Relaxed structures from a DFT study of these cases:
- MoCl5 adsorbed on a full inhibitor layer of butylphosphonic acid (bound by BuPO3H2 + H* → PC4H10O3* + H2; 5.1 per nm²) on Si(100)-(2×1), with one H on each dimer atom
- the reaction [C4H9O3P]H* + MoCl5 → [C4H9O3P]MoCl4* + HCl at a full inhibitor layer of butylphosphonic acid (bound by BuPO3H2 + H* → PC4H10O3* + H2; 5.1 per nm²) on Si(100)-(2×1), with one H on each dimer atom
- the reaction Si-H* + MoCl5 → Si-Cl* + MoHCl4 at a full inhibitor layer of butylphosphonic acid (bound by BuPO3H2 + H* → PC4H10O3* + H2; 5.1 per nm²) on Si(100)-(2×1), with one H on each dimer atom
- the reaction Si-H* + MoCl5 → Si-MoCl4* + HCl at a full inhibitor layer of butylphosphonic acid (bound by BuPO3H2 + H* → PC4H10O3* + H2; 5.1 per nm²) on Si(100)-(2×1), with one H on each dimer atom
- MoCl5 adsorbed on a full inhibitor layer of butylphosphonic acid (bound by BuPO3H2 + H* → PC4H10O3* + H2; 5.1 per nm²), less one molecule per cell, on Si(100)-(2×1), with one H on each dimer atom
- the reaction [C4H9O3P]H* + MoCl5 → [C4H9O3P]MoCl4* + HCl at a full inhibitor layer of butylphosphonic acid (bound by BuPO3H2 + H* → PC4H10O3* + H2; 5.1 per nm²), less one molecule per cell, on Si(100)-(2×1), with one H on each dimer atom
- the reaction Si-H* + MoCl5 → Si-Cl* + MoHCl4 at a full inhibitor layer of butylphosphonic acid (bound by BuPO3H2 + H* → PC4H10O3* + H2; 5.1 per nm²), less one molecule per cell, on Si(100)-(2×1), with one H on each dimer atom
- the reaction Si-H* + MoCl5 → Si-MoCl4* + HCl at a full inhibitor layer of butylphosphonic acid (bound by BuPO3H2 + H* → PC4H10O3* + H2; 5.1 per nm²), less one molecule per cell, on Si(100)-(2×1), with one H on each dimer atom

They can include metastable forms and reference structures, such as a clean host or a free molecule. Learned potentials proposed many of the starting structures, and made any amorphous part.

A slab (C20Cl5H69MoO15P5Si56, net moment 1 μB), relaxed in r2SCAN+rVV10 with the first 32 atoms held:
171
Lattice="10.8715 0 0 0 10.8715 0 0 0 32.5" pbc="T T F"
H 0.806 0.806 6.005
H 6.239 0.804 6
H 1.912 1.912 6.005
H 7.35 1.914 6
H 3.524 3.524 6.005
H 8.957 3.522 6
H 4.63 4.63 6.005
H 10.068 4.632 6
H 0.804 6.239 6
H 6.242 6.242 6.005
H 7.348 7.348 6.005
H 1.914 7.35 6
H 3.522 8.957 6
H 8.959 8.959 6.005
H 4.632 10.068 6
H 10.066 10.066 6.005
Si 0 0 6.928
Si 5.436 0 6.928
Si 2.718 2.718 6.928
Si 8.154 2.718 6.928
Si 0 5.436 6.928
Si 5.436 5.436 6.928
Si 2.718 8.154 6.928
Si 8.154 8.154 6.928
Si 4.077 1.359 8.287
Si 9.513 1.359 8.287
Si 1.359 4.077 8.287
Si 6.795 4.077 8.287
Si 4.077 6.795 8.287
Si 9.513 6.795 8.287
Si 1.359 9.513 8.287
Si 6.795 9.513 8.287
Si 8.123 0.033 9.649
Si 5.451 2.707 9.644
Si 10.85 2.735 9.645
Si 8.167 5.413 9.641
Si 0.031 8.123 9.626
Si 5.411 8.182 9.646
Si 2.74 10.851 9.638
Si 2.713 5.444 9.658
Si 1.369 1.356 10.923
Si 6.777 6.785 10.923
Si 9.53 9.51 10.887
Si 4.09 4.065 10.972
Si 6.775 1.384 11.085
Si 9.489 4.06 11.068
Si 1.366 6.796 11.064
Si 4.083 9.536 11.079
Si 8.164 8.159 12.189
Si 0.002 10.86 12.223
Si 2.729 2.675 12.283
Si 5.45 5.441 12.305
Si 0.004 5.409 12.423
Si 5.406 0.052 12.498
Si 8.124 2.729 12.5
Si 2.722 8.17 12.454
Si 9.46 6.84 13.648
Si 6.889 9.493 13.643
Si 9.561 1.267 13.681
Si 1.407 3.999 13.691
Si 4.112 6.765 13.743
Si 1.325 9.597 13.719
Si 6.724 4.144 13.828
Si 4.004 1.438 13.863
Si 5.967 7.723 14.817
Si 10.399 8.612 14.841
Si 0.446 2.213 14.892
Si 3.162 4.967 14.926
Si 7.663 6.031 14.917
Si 8.715 10.3 14.882
Si 2.133 0.531 15.019
Si 4.883 3.291 15.037
O 7.611 1.988 16.262
H 10.824 2.478 16.251
H 5.218 3.003 16.447
O 2.538 5.393 16.441
O 5.714 8.286 16.384
O 8.421 10.525 16.513
O 2.298 0.032 16.644
H 8.293 2.647 16.612
O 8.097 6.024 16.562
O 2.514 2.926 16.819
Cl 10.869 8.08 16.805
O 5.976 0.222 17.023
P 7.369 0.692 17.121
O 9.135 3.784 17.182
H 10.795 4.074 17.432
O 5.086 6.039 17.36
P 2.186 4.228 17.462
P 5.054 7.519 17.564
O 3.606 8.135 17.575
P 8.275 4.919 17.665
H 6.097 5.094 17.776
O 0.705 4.467 17.898
O 6.845 4.428 18.03
P 2.128 0.346 18.139
H 2.921 7.726 18.134
O 0.934 1.333 18.309
H 4.419 0.22 18.439
H 3.87 1.859 18.406
H 8.947 1.453 18.734
C 7.988 0.927 18.79
H 9.909 6.176 18.841
C 3.653 0.887 18.85
H 4.065 4.079 18.862
H 6.977 7.844 18.859
O 1.783 9.912 18.911
C 3.079 4.542 18.982
H 3.266 5.613 19.049
C 5.912 8.02 19.044
C 8.982 5.668 19.112
H 5.791 9.101 19.144
H 0.558 1.325 19.238
H 8.204 10.791 19.165
H 6.874 2.672 19.397
H 10.478 10.328 19.363
H 8.28 6.425 19.465
H 6.037 1.166 19.634
C 7.013 1.641 19.726
Cl 1.325 7.223 19.79
H 9.998 3.921 19.874
H 5.487 6.18 20.091
H 2.187 2.994 20.214
C 9.22 4.616 20.204
H 8.311 4.023 20.338
C 2.398 4.064 20.263
C 5.413 7.258 20.276
Mo 0.531 9.356 20.318
C 3.643 0.909 20.392
H 1.43 4.559 20.369
H 4.347 7.469 20.427
Cl 9.255 8.655 20.521
H 4.188 1.798 20.714
H 3.702 9.658 20.743
H 5.277 10.418 20.673
H 2.631 1.036 20.784
C 4.258 10.551 21.048
Cl 0.099 0.852 21.077
C 7.466 1.609 21.183
H 8.521 1.883 21.238
H 4.289 4.004 21.276
H 10.507 5.847 21.413
H 7.22 7.288 21.429
C 3.277 4.379 21.467
C 9.616 5.226 21.546
H 3.372 5.467 21.546
C 6.178 7.595 21.55
H 7.414 0.579 21.559
H 6.201 8.679 21.691
H 6.782 3.583 21.778
H 8.825 5.904 21.885
H 5.592 2.319 22.045
C 6.659 2.538 22.08
H 10.627 3.451 22.276
Cl 1.243 9.262 22.469
C 9.871 4.166 22.607
C 4.289 10.659 22.569
H 2.597 2.734 22.711
H 5.625 5.831 22.686
H 8.965 3.601 22.829
C 2.754 3.814 22.778
C 5.595 6.92 22.782
H 5.045 0.501 22.899
H 4.551 7.207 22.934
H 3.326 0.121 22.958
H 1.799 4.268 23.046
H 4.515 9.698 23.033
H 6.972 2.458 23.124
H 10.218 4.615 23.54
H 3.453 4.002 23.595
H 6.152 7.191 23.68

A slab (C20ClH68O15P5Si56), relaxed in r2SCAN+rVV10 with the first 32 atoms held:
165
Lattice="10.8715 0 0 0 10.8715 0 0 0 32.5" pbc="T T F"
H 0.806 0.806 6.005
H 6.239 0.804 6
H 1.912 1.912 6.005
H 7.35 1.914 6
H 3.524 3.524 6.005
H 8.957 3.522 6
H 4.63 4.63 6.005
H 10.068 4.632 6
H 0.804 6.239 6
H 6.242 6.242 6.005
H 7.348 7.348 6.005
H 1.914 7.35 6
H 3.522 8.957 6
H 8.959 8.959 6.005
H 4.632 10.068 6
H 10.066 10.066 6.005
Si 0 0 6.928
Si 5.436 0 6.928
Si 2.718 2.718 6.928
Si 8.154 2.718 6.928
Si 0 5.436 6.928
Si 5.436 5.436 6.928
Si 2.718 8.154 6.928
Si 8.154 8.154 6.928
Si 4.077 1.359 8.287
Si 9.513 1.359 8.287
Si 1.359 4.077 8.287
Si 6.795 4.077 8.287
Si 4.077 6.795 8.287
Si 9.513 6.795 8.287
Si 1.359 9.513 8.287
Si 6.795 9.513 8.287
Si 5.453 2.705 9.643
Si 10.845 2.74 9.645
Si 8.169 5.415 9.639
Si 0.028 8.125 9.63
Si 5.411 8.18 9.646
Si 2.737 10.852 9.634
Si 8.126 0.031 9.651
Si 2.709 5.449 9.657
Si 1.364 1.358 10.915
Si 6.785 6.788 10.923
Si 9.531 9.512 10.898
Si 4.089 4.069 10.959
Si 6.782 1.385 11.086
Si 9.488 4.07 11.074
Si 1.357 6.795 11.071
Si 4.076 9.532 11.073
Si 8.166 8.16 12.204
Si 0.005 10.87 12.229
Si 2.718 2.689 12.263
Si 5.459 5.432 12.289
Si 10.867 5.415 12.446
Si 5.405 0.047 12.481
Si 8.131 2.735 12.507
Si 2.715 8.17 12.454
Si 6.873 9.491 13.645
Si 9.58 1.289 13.693
Si 1.397 3.985 13.7
Si 4.117 6.748 13.71
Si 9.444 6.842 13.684
Si 1.324 9.607 13.726
Si 3.998 1.447 13.814
Si 6.722 4.147 13.833
Si 5.937 7.724 14.822
Si 10.376 8.649 14.843
Si 3.169 4.954 14.897
Si 8.687 10.336 14.873
Si 2.182 0.531 15.022
Si 0.457 2.214 14.956
Si 4.881 3.273 15.028
Si 7.643 6.023 14.959
H 10.759 2.544 16.277
O 5.551 8.355 16.328
H 5.174 2.972 16.449
O 2.584 5.422 16.395
O 7.697 2.095 16.465
O 8.419 10.581 16.513
O 2.604 0.042 16.577
O 8.141 5.945 16.572
Cl 10.828 8.247 16.843
H 8.346 2.737 16.897
O 2.276 3.011 17.045
O 6.03 0.326 17.215
P 7.441 0.746 17.231
O 5.247 6.077 17.315
P 2.11 4.412 17.509
P 4.953 7.537 17.528
O 9.159 3.849 17.615
H 10.735 4.279 17.645
O 3.443 7.748 17.591
O 0.65 4.853 17.859
P 8.303 5.064 17.859
H 6.129 5.274 17.93
H 2.938 8.565 18.05
H 0.101 0.023 18.109
P 2.231 0.03 18.094
O 0.792 0.688 18.257
O 6.895 4.654 18.347
H 4.378 0.681 18.649
H 3.295 2.048 18.594
O 2.2 9.511 18.647
H 10.03 6.42 18.74
H 6.837 8.255 18.719
H 9.116 1.407 18.796
C 8.158 0.881 18.876
H 4.019 4.414 18.887
C 3.393 1.035 18.98
C 3.011 4.826 19
H 3.112 5.912 19.018
C 5.768 8.239 18.96
H 5.46 9.288 19.023
C 9.044 6.121 19.097
H 8.435 7.025 19.181
H 8.366 10.731 19.217
H 6.971 2.586 19.459
H 6.292 1.042 19.93
C 7.231 1.599 19.856
H 5.673 6.4 20.088
H 2.065 3.279 20.197
C 2.351 4.331 20.286
H 9.683 4.452 20.3
C 5.497 7.47 20.251
H 1.419 4.882 20.446
C 9.139 5.394 20.44
C 3.227 0.966 20.505
H 4.439 7.572 20.518
H 3.312 9.702 20.748
H 2.169 1.073 20.776
H 8.134 5.123 20.781
H 3.735 1.838 20.93
H 4.857 10.518 20.917
H 7.417 7.865 21.114
C 7.843 1.754 21.242
H 8.788 2.303 21.162
H 10.868 6.414 21.212
C 3.792 10.588 21.167
H 4.213 3.984 21.3
C 6.366 7.94 21.41
C 3.273 4.517 21.486
C 9.837 6.21 21.521
H 8.095 0.765 21.645
H 3.543 5.576 21.566
H 9.354 7.188 21.619
H 6.182 9.002 21.606
H 6.658 3.474 21.816
C 6.905 2.479 22.198
H 5.966 1.931 22.313
H 6.319 6.068 22.503
H 2.368 2.993 22.737
C 6.13 7.131 22.677
C 3.62 10.615 22.679
C 2.658 4.045 22.795
H 10.285 4.505 22.781
C 9.817 5.489 22.862
H 1.762 4.622 23.034
H 5.095 7.225 23.015
H 2.562 10.658 22.95
H 4.107 0.617 23.12
H 4.047 9.725 23.148
H 7.346 2.6 23.189
H 8.79 5.336 23.202
H 6.779 7.458 23.491
H 3.356 4.154 23.628
H 10.346 6.051 23.634

A slab (C20Cl4H68MoO15P5Si56, net moment 1 μB), relaxed in r2SCAN+rVV10 with the first 32 atoms held:
169
Lattice="10.8715 0 0 0 10.8715 0 0 0 32.5" pbc="T T F"
H 0.806 0.806 6.005
H 6.239 0.804 6
H 1.912 1.912 6.005
H 7.35 1.914 6
H 3.524 3.524 6.005
H 8.957 3.522 6
H 4.63 4.63 6.005
H 10.068 4.632 6
H 0.804 6.239 6
H 6.242 6.242 6.005
H 7.348 7.348 6.005
H 1.914 7.35 6
H 3.522 8.957 6
H 8.959 8.959 6.005
H 4.632 10.068 6
H 10.066 10.066 6.005
Si 0 0 6.928
Si 5.436 0 6.928
Si 2.718 2.718 6.928
Si 8.154 2.718 6.928
Si 0 5.436 6.928
Si 5.436 5.436 6.928
Si 2.718 8.154 6.928
Si 8.154 8.154 6.928
Si 4.077 1.359 8.287
Si 9.513 1.359 8.287
Si 1.359 4.077 8.287
Si 6.795 4.077 8.287
Si 4.077 6.795 8.287
Si 9.513 6.795 8.287
Si 1.359 9.513 8.287
Si 6.795 9.513 8.287
Si 5.452 2.702 9.647
Si 10.847 2.732 9.643
Si 8.175 5.409 9.634
Si 0.024 8.128 9.634
Si 5.405 8.184 9.641
Si 2.74 10.854 9.635
Si 8.133 0.028 9.656
Si 2.708 5.454 9.658
Si 1.367 1.356 10.92
Si 6.787 6.79 10.896
Si 9.536 9.514 10.919
Si 4.086 4.071 10.959
Si 6.779 1.373 11.088
Si 9.489 4.054 11.068
Si 1.359 6.803 11.074
Si 4.08 9.54 11.078
Si 8.14 8.156 12.194
Si 2.706 2.701 12.269
Si 5.48 5.432 12.266
Si 0.039 10.858 12.252
Si 10.863 5.408 12.427
Si 5.412 0.039 12.504
Si 8.134 2.712 12.504
Si 2.714 8.193 12.461
Si 9.44 6.838 13.632
Si 9.574 1.252 13.694
Si 1.379 3.994 13.711
Si 4.136 6.758 13.667
Si 6.866 9.463 13.684
Si 3.991 1.459 13.813
Si 6.727 4.138 13.816
Si 1.338 9.601 13.794
Si 0.416 2.228 14.948
Si 3.16 5.009 14.864
Si 7.652 6.018 14.912
Si 5.927 7.683 14.864
Si 10.407 8.56 14.864
Si 8.733 10.264 14.875
Si 4.868 3.299 15.003
Si 2.164 0.593 15.053
H 10.715 8.069 16.229
H 10.792 2.496 16.316
O 2.611 5.694 16.299
O 7.841 2.096 16.393
H 5.185 2.965 16.407
O 5.635 8.167 16.439
O 8.088 5.999 16.545
O 8.442 10.547 16.492
O 2.519 0.343 16.709
O 0.22 5.245 16.673
H 8.389 2.766 16.903
H 10.376 4.651 17.037
O 6.07 0.398 17.052
P 7.496 0.763 17.161
P 1.643 4.935 17.289
O 1.96 3.49 17.362
O 3.404 8.204 17.583
O 9.047 3.959 17.707
P 8.045 5.077 17.815
P 4.9 7.778 17.763
H 3.746 2.645 17.983
O 6.619 4.487 17.95
H 5.893 5.229 17.994
O 4.982 6.321 18.069
H 3.113 8.966 18.142
P 2.507 0.695 18.214
H 4.747 1.265 18.416
Cl 10.858 9.273 18.364
H 9.16 1.346 18.736
C 3.819 1.793 18.656
H 1.283 6.793 18.692
C 8.18 0.86 18.817
O 1.12 1.098 18.787
C 1.732 5.806 18.845
H 6.718 8.833 18.84
H 5.293 9.829 18.851
H 7.788 7.077 19.044
C 5.638 8.807 19.023
H 2.788 5.969 19.076
O 2.693 10.253 19.058
H 8.366 10.7 19.131
C 8.37 6.164 19.197
H 9.424 6.46 19.163
H 7.044 2.573 19.461
H 3.979 4.312 19.61
H 0.012 4.771 19.68
C 7.294 1.575 19.831
H 6.349 1.031 19.927
C 1.036 5.037 19.967
C 3.707 2.251 20.116
H 5.44 3.533 20.139
H 1.546 4.082 20.12
Mo 0.891 10.435 20.134
C 4.372 3.604 20.345
H 2.656 2.346 20.394
C 5.319 8.326 20.437
H 6.938 5.233 20.507
C 7.999 5.509 20.531
H 4.245 8.143 20.538
H 5.807 7.362 20.615
H 8.554 4.571 20.651
H 4.132 1.497 20.787
H 8.845 2.317 21.109
H 0.432 6.75 21.115
C 7.965 1.673 21.196
Cl 9.945 9.452 21.22
C 1.014 5.833 21.266
H 6.811 9.597 21.326
H 5.191 10.271 21.313
H 8.346 0.689 21.479
Cl 0.476 1.359 21.487
H 2.03 6.169 21.5
C 5.753 9.346 21.483
H 7.749 7.373 21.567
C 8.257 6.418 21.726
Cl 2.202 9.391 21.659
C 4.135 4.131 21.751
H 9.319 6.66 21.777
H 4.582 5.119 21.887
H 3.069 4.22 21.957
H 6.718 3.212 22.078
H 10.353 4.598 22.173
C 7.049 2.195 22.289
H 6.158 1.568 22.387
C 0.45 5.031 22.43
H 4.556 3.465 22.507
H 1.107 4.199 22.694
C 5.541 8.869 22.912
H 6.729 5.593 23.031
C 7.802 5.799 23.04
H 6.126 7.971 23.119
H 4.492 8.627 23.094
H 8.314 4.854 23.23
H 7.555 2.206 23.256
H 0.316 5.648 23.32
H 5.838 9.633 23.632
H 8.009 6.464 23.881
